Relaxed crystal structures

Ta4Co2N (Fd-3m), relaxed in r2SCAN:
{"group": "Fd-3m", "origin": 2, "cell": {"a": 11.552}, "sites": [["Ta", "48f", 0.4376, 0.125, 0.125], ["Ta", "16c", 0, 0, 0], ["Co", "32e", 0.208, 0.208, 0.208], ["N", "16d", 0.5, 0.5, 0.5]]}

Ta3Re3N (Fd-3m), relaxed in r2SCAN:
{"group": "Fd-3m", "origin": 2, "cell": {"a": 11.823}, "sites": [["Ta", "48f", 0.435, 0.125, 0.125], ["Re", "16c", 0, 0, 0], ["Re", "32e", 0.2091, 0.2091, 0.2091], ["N", "16d", 0.5, 0.5, 0.5]]}

Ta3WNi2N (Fd-3m), relaxed in r2SCAN:
{"group": "Fd-3m", "origin": 2, "cell": {"a": 11.443}, "sites": [["Ta", "48f", 0.4365, 0.125, 0.125], ["W", "16c", 0, 0, 0], ["Ni", "32e", 0.2047, 0.2047, 0.2047], ["N", "16d", 0.5, 0.5, 0.5]]}

Ta3Co2OsN (Fd-3m), relaxed in r2SCAN:
{"group": "Fd-3m", "origin": 2, "cell": {"a": 11.362}, "sites": [["Ta", "48f", 0.4306, 0.125, 0.125], ["Os", "16c", 0, 0, 0], ["Co", "32e", 0.2047, 0.2047, 0.2047], ["N", "16d", 0.5, 0.5, 0.5]]}

Ta3Co2OsN (Fd-3m), no spin, relaxed in r2SCAN:
{"group": "Fd-3m", "origin": 2, "cell": {"a": 11.333}, "sites": [["Ta", "48f", 0.4308, 0.125, 0.125], ["Os", "16c", 0, 0, 0], ["Co", "32e", 0.2061, 0.2061, 0.2061], ["N", "16d", 0.5, 0.5, 0.5]]}

Ta4Ir2N (Fd-3m), relaxed in r2SCAN:
{"group": "Fd-3m", "origin": 2, "cell": {"a": 11.889}, "sites": [["Ta", "48f", 0.4396, 0.125, 0.125], ["Ta", "16c", 0, 0, 0], ["Ir", "32e", 0.2159, 0.2159, 0.2159], ["N", "16d", 0.5, 0.5, 0.5]]}

V3WNi2N (Fd-3m), relaxed in r2SCAN:
{"group": "Fd-3m", "origin": 2, "cell": {"a": 10.925}, "sites": [["V", "48f", 0.4437, 0.125, 0.125], ["W", "16c", 0, 0, 0], ["Ni", "32e", 0.2081, 0.2081, 0.2081], ["N", "16d", 0.5, 0.5, 0.5]]}

Ta3MoNi2N (Fd-3m), relaxed in r2SCAN:
{"group": "Fd-3m", "origin": 2, "cell": {"a": 11.434}, "sites": [["Ta", "48f", 0.4364, 0.125, 0.125], ["Mo", "16c", 0, 0, 0], ["Ni", "32e", 0.2049, 0.2049, 0.2049], ["N", "16d", 0.5, 0.5, 0.5]]}

Ta3WNi2N (Fd-3m), relaxed in PBEsol:
{"group": "Fd-3m", "origin": 2, "cell": {"a": 11.395}, "sites": [["Ta", "48f", 0.4366, 0.125, 0.125], ["W", "16c", 0, 0, 0], ["Ni", "32e", 0.205, 0.205, 0.205], ["N", "16d", 0.5, 0.5, 0.5]]}

Ta3WNi2N (I41/amd), relaxed in r2SCAN:
{"group": "I4_1/amd", "origin": 2, "cell": {"a": 8.08, "c": 11.49}, "sites": [["Ta", "16g", 0.3155, 0.5655, 0.875], ["W", "8e", 0, 0.25, 0.5612], ["Ta", "8c", 0, 0, 0], ["Ni", "16h", 0, 0.5873, 0.205], ["N", "8d", 0, 0, 0.5]]}

Ta3WNi2N (P4mm), relaxed in r2SCAN:
{"group": "P4mm", "cell": {"a": 3.163, "c": 9.537}, "sites": [["Ta", "1a", 0, 0, 0], ["N", "1b", 0.5, 0.5, -0.0087], ["Ta", "1b", 0.5, 0.5, 0.2097], ["W", "1a", 0, 0, 0.3788], ["Ni", "1b", 0.5, 0.5, 0.5081], ["Ni", "1a", 0, 0, 0.6457], ["Ta", "1b", 0.5, 0.5, 0.7791]]}
